Relaxed crystal structures

Cu7Mn11O24 (P1), relaxed in r2SCAN+U:
{"group": "P1", "cell": {"a": 5.997, "b": 8.201, "c": 10.128, "alpha": 66.09, "beta": 75.98, "gamma": 90.16}, "sites": [["Cu", "1a", 0, 0, 0], ["Cu", "1a", 0.0918, 0.9643, 0.322], ["Cu", "1a", 0.2372, 0.3697, 0.9985], ["Cu", "1a", 0.4189, 0.2934, 0.6667], ["Cu", "1a", 0.6031, 0.7087, 0.3342], ["Cu", "1a", 0.7651, 0.6298, 0.9952], ["Cu", "1a", 0.9113, 0.0482, 0.6671], ["Mn", "1a", 0.0192, 0.5079, 0.4927], ["Mn", "1a", 0.1679, 0.6702, 0.6658], ["Mn", "1a", 0.1892, 0.6716, 0.1577], ["Mn", "1a", 0.3323, 0.8335, 0.8325], ["Mn", "1a", 0.3461, 0.3405, 0.3262], ["Mn", "1a", 0.498, 1.0035, 0.4991], ["Mn", "1a", 0.5027, 1.0025, -0.0011], ["Mn", "1a", 0.6677, 0.6676, 0.6657], ["Mn", "1a", 0.6623, 0.1666, 0.1648], ["Mn", "1a", 0.8314, 0.3328, 0.8337], ["Mn", "1a", 0.8471, 0.338, 0.3245], ["O", "1a", 0.0134, 0.7335, 0.5096], ["O", "1a", 0.0376, 0.2786, 0.4695], ["O", "1a", 0.0527, 0.7607, -0.0081], ["O", "1a", 0.1605, 0.4387, 0.6581], ["O", "1a", 0.1912, 0.4318, 0.1732], ["O", "1a", 0.1761, 0.8962, 0.6787], ["O", "1a", 0.1992, 0.9139, 0.139], ["O", "1a", 0.339, 0.5759, 0.3161], ["O", "1a", 0.3243, 0.6066, 0.8204], ["O", "1a", 0.361, 0.0617, 0.837], ["O", "1a", 0.3717, 0.1051, 0.3253], ["O", "1a", 0.4786, 0.7634, 0.9986], ["O", "1a", 0.4758, 0.7529, 0.5237], ["O", "1a", 0.5001, 0.2471, 0.4834], ["O", "1a", 0.5077, 0.2298, 0.0071], ["O", "1a", 0.6248, 0.9005, 0.6736], ["O", "1a", 0.6518, 0.3969, 0.1846], ["O", "1a", 0.6442, 0.9425, 0.1588], ["O", "1a", 0.6896, 0.4314, 0.6685], ["O", "1a", 0.8042, 0.0853, 0.8583], ["O", "1a", 0.8201, 0.1061, 0.32], ["O", "1a", 0.8616, 0.5854, 0.8058], ["O", "1a", 0.8942, 0.5827, 0.316], ["O", "1a", 0.9462, 0.2407, 1.0089]]}

Na2O (Fm-3m), relaxed in r2SCAN+U:
{"group": "Fm-3m", "cell": {"a": 5.498}, "sites": [["Na", "8c", 0.25, 0.25, 0.25], ["O", "4a", 0, 0, 0]]}
